Relaxed structures: InP/InAs0.625P0.375 on GaAs0.375Sb0.625(001)

Each layer is strained to the substrate's lattice, and an alloy is one quasirandom cell.

Bulk InP, strained in its (001) plane (InP), relaxed in r2SCAN+rVV10:
{"group": "I-4m2", "cell": {"a": 4.198, "c": 5.829}, "sites": [["In", "2a", 0, 0, 0], ["P", "2d", 0, 0.5, 0.75]]}

Bulk InAs0.625P0.375, strained in its (001) plane (InAs0.625P0.375), relaxed in r2SCAN+rVV10:
{"group": "Pm", "cell": {"a": 8.396, "b": 8.396, "c": 12.182, "beta": 90.0}, "sites": [["As", "1a", 0.2513, 0, 0.9355], ["As", "1a", 0.2525, 0, 0.4395], ["As", "1a", 0.7476, 0, 0.4393], ["As", "1b", 0.2523, 0.5, 0.4397], ["As", "2c", 0.5019, 0.2519, 0.1855], ["As", "2c", 0.998, 0.2519, 0.1854], ["As", "2c", 0.9983, 0.2519, 0.6898], ["In", "1a", 0.5004, 0, 0.5707], ["In", "1a", 0.5056, 0, 0.0602], ["In", "1a", 0.9941, 0, 0.0586], ["In", "1a", 0.9999, 0, 0.5644], ["In", "1b", 0.5002, 0.5, 0.0562], ["In", "1b", 0.5056, 0.5, 0.5669], ["In", "1b", 0.9944, 0.5, 0.5605], ["In", "1b", 0.9998, 0.5, 0.0547], ["In", "2c", 0.2506, 0.2502, 0.3115], ["In", "2c", 0.2553, 0.2556, 0.8115], ["In", "2c", 0.7449, 0.2502, 0.8154], ["In", "2c", 0.7492, 0.2557, 0.3155], ["P", "1a", 0.7484, 0, 0.9352], ["P", "1b", 0.2515, 0.5, 0.9356], ["P", "1b", 0.7476, 0.5, 0.4396], ["P", "1b", 0.7485, 0.5, 0.9354], ["P", "2c", 0.502, 0.2518, 0.6894]]}

A superlattice of the two layers (17 As, 48 In and 31 P atoms), relaxed in r2SCAN:
96
Lattice="8.3962 0 0 0 8.3962 0 0 0 35.7598" pbc="T T T"
In 4.198 4.231 0.742
In 4.198 8.365 0.749
In 0 4.202 0.769
In 0 8.393 0.775
P 2.106 4.204 2.211
P 6.29 4.204 2.211
P 2.106 8.391 2.215
P 6.29 8.391 2.215
In 2.107 2.1 3.661
In 6.29 2.1 3.661
In 2.1 6.297 3.674
In 6.296 6.297 3.674
P 0 2.1 5.109
P 4.198 2.099 5.123
P 0 6.297 5.124
P 4.198 6.297 5.126
In 0 0.004 6.57
In 4.198 0.001 6.576
In 0 4.195 6.571
In 4.198 4.197 6.576
P 2.098 0.001 8.026
P 6.298 0.001 8.026
P 2.098 4.197 8.026
P 6.298 4.197 8.026
In 2.099 2.099 9.48
In 6.297 2.099 9.48
In 2.099 6.297 9.479
In 6.297 6.297 9.479
P 0 2.1 10.932
P 4.198 2.1 10.932
P 0 6.296 10.932
P 4.198 6.297 10.934
In 0 0 12.382
In 4.198 0.002 12.385
In 0 4.198 12.385
In 4.198 4.196 12.388
P 2.097 0.003 13.836
P 6.299 0.003 13.836
P 2.097 4.195 13.84
P 6.299 4.195 13.84
In 2.089 2.097 15.297
In 6.307 2.097 15.297
In 2.099 6.299 15.284
In 6.297 6.299 15.284
P 4.198 2.095 16.739
P 0 6.301 16.739
P 4.198 6.301 16.739
P 0 2.095 16.768
In 4.198 0.001 18.198
In 0 4.212 18.205
In 4.198 4.197 18.184
In 0 8.381 18.219
As 2.108 4.208 19.746
As 6.288 4.208 19.746
As 2.108 8.385 19.77
As 6.289 8.385 19.77
In 2.1 2.109 21.294
In 6.296 2.109 21.294
In 2.14 6.285 21.331
In 6.256 6.285 21.331
As 0 2.124 22.85
As 0 6.274 22.844
P 4.198 6.273 22.835
As 4.198 2.12 22.851
In 4.198 8.345 24.308
In 0 4.202 24.443
In 4.198 4.248 24.391
In 0 8.395 24.36
P 2.115 4.215 25.88
P 6.281 4.215 25.88
As 2.116 8.381 25.883
As 6.28 8.381 25.883
In 2.146 2.144 27.362
In 6.251 2.144 27.362
In 2.101 6.254 27.409
In 6.295 6.254 27.409
As 0 2.112 28.87
P 4.198 2.115 28.867
P 0 6.279 28.862
P 4.198 6.281 28.866
In 4.198 4.2 30.338
In 4.198 8.395 30.304
In 0 4.247 30.389
In 0 8.343 30.356
As 2.117 4.218 31.915
As 6.279 4.218 31.915
As 2.117 8.375 31.89
As 6.279 8.375 31.89
In 2.1 2.093 33.427
In 6.296 2.093 33.427
In 2.158 6.303 33.489
In 6.238 6.303 33.489
As 0 2.096 34.98
As 4.198 2.096 34.982
As 0 6.301 34.976
P 4.198 6.301 35.011
